Relaxed structures from a DFT study of the aqueous cleavage of the B-O bond of [B(OH)2F-OSiH3]⁻ (a cluster model of borosilicate glass) by water (helped by H3PO4); 3 further explicit waters

They can include metastable forms and fragments. Learned potentials proposed many of the starting structures.

The reactants' complex (1 B, 1 F, 16 H, 11 O, 1 P and 1 Si atoms, charge -1, singlet), relaxed in B3LYP-D4 in a continuum of water:
31
pbc="F F F"
O -0.473 1.167 0.271
B -0.956 0.827 1.677
O -2.275 0.245 1.575
F -0.974 2.057 2.394
O -0.041 -0.109 2.291
Si 0.238 -0.327 3.901
O 2.157 1.77 -2.913
O -2.331 -1.964 0.124
P -1.595 -1.846 -1.29
O -0.208 -2.614 -1.116
O -1.315 -0.365 -1.536
O -2.384 -2.57 -2.328
O -0.071 0.483 -3.772
O 2.077 1.192 -0.3
O 1.516 -1.444 0.469
H 0.525 1.247 0.142
H -2.931 0.867 1.228
H 1.054 0.779 4.461
H 0.984 -1.599 4.039
H -1.037 -0.41 4.657
H 1.352 1.307 -3.268
H 2.907 1.359 -3.37
H -2.307 -1.129 0.685
H 0.463 -2.148 -0.519
H -0.823 0.52 -0.467
H -0.557 0.16 -2.968
H -0.696 1.063 -4.231
H 2.7 1.75 0.189
H 2.171 1.435 -1.263
H 1.893 -0.633 0.066
H 0.936 -1.069 1.172

The products' complex (1 B, 1 F, 16 H, 11 O, 1 P and 1 Si atoms, charge -1, singlet), relaxed in B3LYP-D4 in a continuum of water:
31
pbc="F F F"
O -1.937 -0.565 -2.287
B -2.489 -0.102 -1.056
O -2.087 1.245 -0.728
F -3.903 -0.253 -1.097
O 1.065 1.458 1.518
Si 0.157 2.219 2.676
O -2.052 -1.019 0.138
O 1.034 -0.596 -1.794
P 1.265 -1.516 -0.508
O 2.816 -1.441 -0.173
O 0.933 -2.928 -0.877
O 0.472 -0.914 0.649
O 3.624 0.919 0.698
O -1.693 -3.533 -0.498
O 0.51 1.898 -1.229
H -0.966 -0.585 -2.268
H 3.863 1.506 -0.036
H 0.749 3.562 2.866
H 0.186 1.469 3.957
H -1.254 2.348 2.23
H 0.81 0.524 1.226
H -1.073 -0.884 0.395
H 0.911 0.391 -1.589
H -2.077 -2 -0.114
H -0.728 -3.389 -0.689
H -2.371 1.521 0.156
H 2.776 1.277 1.05
H 3.143 -0.538 0.134
H -2.086 -3.787 -1.347
H -0.457 1.736 -1.083
H 0.858 1.975 -0.318

An intermediate (1 B, 1 F, 16 H, 11 O, 1 P and 1 Si atoms, charge -1, singlet), relaxed in B3LYP-D4 in a continuum of water:
31
pbc="F F F"
O -0.531 -0.907 3.288
B -1.736 -1.518 3.223
O -2.527 -1.703 2.143
F -2.215 -2.009 4.402
O 2.132 -2.099 0.837
Si 3.209 -2.162 -0.411
O 2.432 1.411 -1.781
O -1.706 -0.679 -0.156
P -0.492 0.216 -0.166
O 0.47 0.003 0.991
O -0.89 1.751 -0.116
O 0.241 -0.015 -1.552
O -3.793 -0.06 -1.766
O 2.713 1.563 0.928
O -2.703 2.428 -1.889
H -0.179 -0.558 2.423
H -2.189 -1.318 1.285
H 4.015 -3.388 -0.201
H 2.528 -2.245 -1.729
H 4.108 -0.98 -0.423
H 2.251 2.285 -2.16
H 2.619 1.575 -0.821
H 1.076 0.542 -1.682
H 1.508 -1.327 0.887
H -1.561 2.038 -0.816
H -4.603 -0.09 -1.235
H -3.068 -0.351 -1.154
H 1.887 1.034 1.052
H 2.52 2.429 1.317
H -2.33 2.57 -2.773
H -3.189 1.564 -1.943
